Hexagonal Ni2PTe2 from first principles

The starting structure is a guess, made by putting other elements into another crystal's structure, and relaxing or resizing it with learned potentials.

Method
The geometry is from r2SCAN+D3(BJ) (our DFT code, 500 eV cutoff) under symmetry constraints. Single-point runs followed with the hybrid HSE06+D3(BJ) (our DFT code). Values from rVV10 (our DFT code) follow a separate relaxation.

Computing times, on virtual CPUs of a shared AMD EPYC server
Method | k-points | One run
r2SCAN+D3(BJ) (our DFT code) | 10×10×2 | 48 s on 1 CPU
r2SCAN+D3(BJ) (VASP) | 10×10×2 | not given
rVV10 (our DFT code) | 10×10×2 | 31 s on 1 CPU
r2SCAN+rVV10 (our DFT code) | 10×10×2 | 31 s on 1 CPU
OFR2 (VASP) | 10×10×2 | not given
HSE06+D3(BJ) (our DFT code) | 10×10×2 | 38 s on 8 CPUs
PBEsol+DMFT (w2dynamics) | 10×10×2 | not given
One run is the wall time to compute the 10-atom cell from scratch, at fixed geometry with those k-points, plus any analysis of its bands, orbitals and charges, which differs between methods. DMFT's k-points and times are for primitive cells, which can have fewer atoms, and one run covers its bands and all the iterations of its loop.

The properties listed below are for a state with no moment on Ni. The formation energy's elemental references include orthorhombic P. HSE06+D3(BJ) tends to make a metal's bands too wide and its moments too large, so a GGA is often nearer to measurement. The density of states is a broadened average over interpolated bands, and can be 20% or more from the value at the Fermi level itself. The k-mesh alone can make changes of about 3% in the density of states, so its trend here is hardly resolved.

Structure
The crystal is hexagonal (P63/mmc). Its primitive cell in POSCAR format:
Ni2PTe2
1.0
3.5814 0 0
-1.7907 3.1016 0
0 0 17.3423
P Ni Te
2 4 4
Direct
0.3333 0.6667 0.25
0.6667 0.3333 0.75
0 0 0.1821
0 0 0.8179
0 0 0.6821
0 0 0.3179
0.3333 0.6667 0.5996
0.6667 0.3333 0.4004
0.6667 0.3333 0.0996
0.3333 0.6667 0.9004

Stability
At 0 K, rVV10 finds no imaginary vibration at the zone centre.

Properties
Property | r2SCAN+D3(BJ) | HSE06+D3(BJ) | rVV10
Formation energy (eV/atom) | −0.273 | n/a | −0.185
Volume per atom (Å³) | 19.26 | n/a | 20.24
Bulk modulus (GPa) | n/a | n/a | 44
Density of states at E_F (states/eV per atom) | 0.51 | 0.39 | 0.64
Shear modulus (GPa) | n/a | n/a | 8

It has no band gap in r2SCAN+D3(BJ), and the states at the Fermi level are mainly Te p and Ni d. It has none in HSE06+D3(BJ) either. Dynamical mean-field theory (PBEsol+DMFT in w2dynamics; U = 8.5 eV and J = 0.93 eV on Ni d; a static U of 2 eV on P p and 2 eV on Te p) describes the paramagnet at 600 K. Such results depend on U and J, and some true Mott insulators stay metals. The paramagnet is a Fermi liquid. It has a mass enhancement of 1.1 and no large unscreened d moment.